Relaxed structures from a DFT study of Ru at the coincidence interface of Cu(001) with TiN(001)

They can include metastable forms and reference structures, such as a clean host or a free molecule. Learned potentials proposed many of the starting structures, and made any amorphous part.

A slab (Cu105N36RuTi36), relaxed in r2SCAN with the first 31 atoms held:
178
Lattice="-7.5849 5.0566 0 -5.0566 -7.5849 0 0 0 35.75" pbc="T T F"
Ti -5.434 -5.484 12.796
N -3.381 -5.057 12.801
Ti -8.009 -3.838 12.8
Ti -3.754 -2.96 12.795
Ti -10.541 -2.147 12.797
Ti -6.322 -1.265 12.835
Ti -2.104 -0.383 12.797
N -0.001 -0.001 12.756
Ti -8.89 0.43 12.795
Ti -4.635 1.309 12.8
N -2.529 1.681 12.799
N -9.263 2.527 12.801
Ti -7.211 2.954 12.796
N -5.06 3.374 12.799
N -5.921 -3.395 12.881
N -8.451 -1.667 12.879
N -4.193 -0.863 12.879
N -6.724 0.865 12.881
Cu -6.232 -3.709 14.977
Cu -8.767 -1.352 14.977
Cu -3.877 -1.178 14.977
Cu -6.413 1.179 14.977
Cu -6.346 -6.317 15.24
Cu -1.272 -1.289 15.243
Cu -11.373 -1.241 15.243
Cu -6.299 3.787 15.24
Cu -8.835 -3.83 15.317
Cu -3.756 -3.778 15.316
Cu -8.888 1.248 15.316
Cu -3.809 1.3 15.317
Cu -6.322 -1.265 15.42
Ru -1.579 -0.326 4.831
Ti -12.625 -2.525 6.442
N -5.45 -5.433 6.542
N -8.004 -3.802 6.497
N -3.804 -2.956 6.507
N -10.529 -2.106 6.495
N -6.34 -1.268 6.504
N -8.85 0.433 6.497
N -4.647 1.263 6.508
N -7.116 2.916 6.543
Ti -7.607 -5.882 6.569
Ti -1.707 -2.552 6.566
N -2.191 -0.437 6.645
Ti -3.369 -5.049 6.651
Ti -5.896 -3.374 6.67
Ti -8.408 -1.686 6.663
Ti -4.29 -0.854 6.652
Ti -6.746 0.844 6.671
Ti -5.054 3.36 6.651
Ti -5.494 -5.527 8.648
N -3.374 -5.058 8.604
N -5.897 -3.376 8.63
N -12.636 -2.528 8.581
N -1.691 -2.535 8.586
N -8.43 -1.689 8.625
N -4.232 -0.845 8.627
Ti -2.098 -0.419 8.627
N -6.745 0.846 8.63
N -2.534 1.69 8.587
Ti -7.202 2.988 8.647
N -5.061 3.367 8.604
Ti -8.004 -3.79 8.667
Ti -3.778 -2.937 8.661
Ti -10.546 -2.113 8.654
Ti -6.328 -1.266 8.683
Ti -8.848 0.417 8.667
Ti -4.619 1.259 8.661
Ti -7.589 -5.896 10.725
Ti -5.904 -3.373 10.729
Ti -1.69 -2.53 10.723
Ti -8.432 -1.686 10.723
Ti -4.216 -0.845 10.733
N -2.11 -0.42 10.745
Ti -10.956 -0.002 10.701
Ti -0.001 0 10.738
Ti -6.743 0.841 10.728
Ti -5.058 3.369 10.703
N -5.475 -5.479 10.761
N -8.006 -3.795 10.774
N -3.798 -2.951 10.776
N -10.544 -2.112 10.762
N -6.323 -1.265 10.808
N -8.85 0.423 10.772
N -4.641 1.262 10.778
N -7.168 2.949 10.761
Cu -7.553 -5.034 16.999
Cu -5.081 -5.042 16.962
Cu -7.584 -2.553 16.998
Cu -10.1 -2.505 16.961
Cu -5.033 -2.525 16.999
Cu -2.551 -2.496 17.001
Cu -10.093 -0.031 17.002
Cu -7.612 -0.003 16.998
Cu -5.062 0.025 17.002
Cu -2.545 -0.023 16.963
Cu -0.002 -0.001 16.988
Cu -7.564 2.514 16.961
Cu -5.091 2.506 17.001
Cu -6.325 -6.325 18.77
Cu -8.861 -3.795 18.777
Cu -6.313 -3.787 18.788
Cu -3.791 -3.804 18.776
Cu -11.385 -1.261 18.768
Cu -8.846 -1.274 18.787
Cu -6.323 -1.264 18.783
Cu -3.798 -1.253 18.79
Cu -1.26 -1.267 18.772
Cu -8.854 1.278 18.777
Cu -6.334 1.261 18.79
Cu -3.781 1.27 18.779
Cu -6.319 3.8 18.771
Cu -5.057 -7.581 20.569
Cu -7.583 -5.052 20.573
Cu -5.059 -5.062 20.569
Cu -10.122 -2.522 20.569
Cu -7.589 -2.532 20.576
Cu -5.052 -2.53 20.573
Cu -2.533 -2.527 20.573
Cu -10.113 -0.002 20.569
Cu -7.596 0.002 20.573
Cu -5.058 0.008 20.57
Cu -2.521 -0.001 20.57
Cu -7.583 2.537 20.573
Cu -5.06 2.53 20.57
Cu -6.324 -1.261 22.345
Cu -6.32 -6.319 22.363
Cu -8.855 -3.789 22.355
Cu -6.319 -3.791 22.359
Cu -3.793 -3.797 22.361
Cu -11.38 -1.261 22.364
Cu -8.854 -1.265 22.365
Cu -3.795 -1.26 22.355
Cu -1.263 -1.261 22.357
Cu -8.853 1.269 22.355
Cu -6.324 1.268 22.355
Cu -3.789 1.267 22.351
Cu -6.322 3.799 22.363
Cu -7.591 -5.05 24.145
Cu -7.581 -2.527 24.145
Cu -5.058 -2.522 24.142
Cu -2.529 -2.522 24.145
Cu -7.585 0.002 24.142
Cu -5.059 0.003 24.141
Cu -2.532 0.003 24.144
Cu -7.588 2.528 24.147
Cu -5.058 2.527 24.143
Cu -5.06 -5.052 24.156
Cu -10.113 -2.527 24.156
Cu -10.112 0.005 24.154
Cu -0.003 0.002 24.156
Cu -6.325 -6.315 25.942
Cu -8.856 -3.784 25.946
Cu -6.317 -3.792 25.946
Cu -3.793 -3.788 25.943
Cu -11.379 -1.26 25.939
Cu -8.848 -1.263 25.943
Cu -6.32 -1.262 25.939
Cu -3.794 -1.258 25.939
Cu -1.262 -1.257 25.945
Cu -8.855 1.263 25.946
Cu -6.324 1.264 25.939
Cu -3.795 1.268 25.938
Cu -6.322 3.794 25.943
Cu -7.6 -5.051 27.676
Cu -5.086 -5.028 27.706
Cu -10.089 -2.549 27.707
Cu -7.572 -2.527 27.676
Cu -5.053 -2.513 27.676
Cu -2.528 -2.511 27.676
Cu -10.091 0.03 27.706
Cu -7.576 -0.001 27.676
Cu -5.058 0.004 27.674
Cu -2.54 0.008 27.677
Cu -0.026 -0.023 27.704
Cu -7.589 2.519 27.677
Cu -5.064 2.521 27.674
Cu -11.382 -1.261 29.241

A slab (Cu105N36RuTi36, net moment 1.6 μB), relaxed in r2SCAN with the first 31 atoms held:
178
Lattice="-7.5849 5.0566 0 -5.0566 -7.5849 0 0 0 35.75" pbc="T T F"
Ti -5.434 -5.484 12.796
N -3.381 -5.057 12.801
Ti -8.009 -3.838 12.8
Ti -3.754 -2.96 12.795
Ti -10.541 -2.147 12.797
Ti -6.322 -1.265 12.835
Ti -2.104 -0.383 12.797
N -0.001 -0.001 12.756
Ti -8.89 0.43 12.795
Ti -4.635 1.309 12.8
N -2.529 1.681 12.799
N -9.263 2.527 12.801
Ti -7.211 2.954 12.796
N -5.06 3.374 12.799
N -5.921 -3.395 12.881
N -8.451 -1.667 12.879
N -4.193 -0.863 12.879
N -6.724 0.865 12.881
Cu -6.232 -3.709 14.977
Cu -8.767 -1.352 14.977
Cu -3.877 -1.178 14.977
Cu -6.413 1.179 14.977
Cu -6.346 -6.317 15.24
Cu -1.272 -1.289 15.243
Cu -11.373 -1.241 15.243
Cu -6.299 3.787 15.24
Cu -8.835 -3.83 15.317
Cu -3.756 -3.778 15.316
Cu -8.888 1.248 15.316
Cu -3.809 1.3 15.317
Cu -6.322 -1.265 15.42
N -5.481 -5.478 6.497
N -8.009 -3.791 6.499
N -3.796 -2.95 6.499
N -10.537 -2.106 6.498
N -6.322 -1.264 6.511
N -2.108 -0.422 6.498
N -8.849 0.422 6.499
N -4.637 1.262 6.499
N -7.165 2.95 6.497
Ti -7.588 -5.895 6.649
Ti -3.369 -5.055 6.649
Ti -1.691 -2.529 6.649
Ti -0.002 0 6.64
Ti -5.058 3.368 6.649
Ti -5.899 -3.366 6.661
Ti -8.425 -1.687 6.662
Ti -4.221 -0.84 6.661
Ti -6.746 0.839 6.661
N -3.371 -5.057 8.605
N -5.9 -3.368 8.628
N -1.689 -2.528 8.605
N -8.426 -1.687 8.629
N -4.219 -0.841 8.629
N -0.002 0 8.594
N -6.745 0.84 8.628
N -2.529 1.687 8.606
N -5.059 3.37 8.606
Ti -5.478 -5.473 8.655
Ti -8.005 -3.791 8.66
Ti -3.796 -2.946 8.66
Ti -10.532 -2.108 8.656
Ti -6.322 -1.264 8.675
Ti -2.113 -0.42 8.656
Ti -8.85 0.418 8.661
Ti -4.64 1.263 8.66
Ti -7.167 2.945 8.655
Ti -5.904 -3.371 10.73
Ti -1.688 -2.526 10.706
Ti -8.428 -1.686 10.731
Ti -4.217 -0.844 10.731
Ti -10.957 -0.004 10.707
Ti -0.002 -0.001 10.709
Ti -6.741 0.841 10.73
Ti -2.529 1.686 10.707
Ti -5.06 3.37 10.708
N -5.477 -5.478 10.764
N -8.006 -3.791 10.776
N -3.797 -2.949 10.773
N -10.535 -2.11 10.765
N -6.323 -1.265 10.804
N -2.111 -0.419 10.765
N -8.848 0.419 10.774
N -4.639 1.262 10.775
N -7.169 2.948 10.764
Cu -7.554 -5.035 17
Cu -5.082 -5.042 16.961
Cu -7.583 -2.554 17
Cu -10.1 -2.506 16.962
Cu -5.034 -2.526 16.999
Cu -2.552 -2.497 17.001
Cu -10.093 -0.032 17.001
Cu -7.612 -0.004 16.999
Cu -5.062 0.025 17
Cu -2.545 -0.023 16.963
Cu -0.002 -0.001 16.988
Cu -7.563 2.513 16.961
Cu -5.09 2.506 17.001
Cu -6.326 -6.326 18.769
Cu -8.862 -3.797 18.779
Cu -6.311 -3.788 18.79
Cu -3.791 -3.806 18.777
Cu -11.385 -1.261 18.769
Cu -8.847 -1.275 18.789
Cu -6.322 -1.264 18.784
Cu -3.797 -1.254 18.788
Cu -1.259 -1.268 18.768
Cu -8.854 1.277 18.778
Cu -6.333 1.261 18.789
Cu -3.783 1.269 18.778
Cu -6.32 3.798 18.77
Cu -7.583 -5.057 20.571
Cu -5.059 -5.065 20.572
Cu -10.124 -2.525 20.57
Cu -7.588 -2.534 20.572
Cu -5.048 -2.53 20.573
Cu -2.531 -2.525 20.569
Cu -10.114 -0.002 20.571
Cu -7.595 0.003 20.571
Cu -5.055 0.006 20.571
Cu -2.521 -0.003 20.569
Cu -0.004 0.002 20.565
Cu -7.585 2.537 20.572
Cu -5.062 2.528 20.574
Cu -8.853 -3.79 22.349
Cu -6.321 -1.264 22.34
Cu -6.32 -6.323 22.368
Cu -6.316 -3.793 22.354
Cu -3.789 -3.797 22.357
Cu -11.384 -1.264 22.364
Cu -8.853 -1.264 22.357
Cu -3.79 -1.262 22.36
Cu -1.263 -1.263 22.363
Cu -8.856 1.271 22.357
Cu -6.328 1.265 22.354
Cu -3.787 1.262 22.353
Cu -6.328 3.8 22.364
Cu -7.585 -5.045 24.139
Cu -10.108 -2.527 24.147
Cu -7.577 -2.528 24.138
Cu -5.052 -2.525 24.142
Cu -7.589 -0.003 24.137
Cu -5.066 -0.002 24.136
Cu -2.53 -0.001 24.149
Cu -5.058 2.527 24.128
Cu -5.057 -5.049 24.156
Cu -2.532 -2.527 24.155
Cu -10.116 0.002 24.153
Cu -0.003 0 24.167
Cu -7.592 2.526 24.153
Cu -6.33 -6.312 25.945
Cu -8.845 -3.783 25.935
Cu -6.304 -3.785 25.947
Cu -11.377 -1.261 25.937
Cu -8.849 -1.267 25.939
Cu -6.321 -1.265 25.932
Cu -3.793 -1.255 25.95
Cu -6.334 1.262 25.932
Cu -3.802 1.274 25.908
Cu -6.306 3.781 25.931
Cu -3.785 -3.785 25.961
Cu -1.273 -1.268 25.957
Cu -8.862 1.254 25.951
Cu -7.592 -4.999 27.689
Cu -5.085 -5.023 27.721
Cu -10.068 -2.561 27.708
Cu -7.559 -2.512 27.679
Cu -5.043 -2.502 27.694
Cu -10.115 -0.009 27.727
Cu -7.607 -0.01 27.678
Cu -5.126 0.007 27.69
Cu -7.544 2.483 27.7
Cu -5.03 2.501 27.672
Cu -7.557 5.037 27.681
Cu -2.524 -2.569 27.753
Ru -2.594 0.045 27.81
Cu -11.42 -1.319 29.264
Cu -1.158 -1.268 29.316
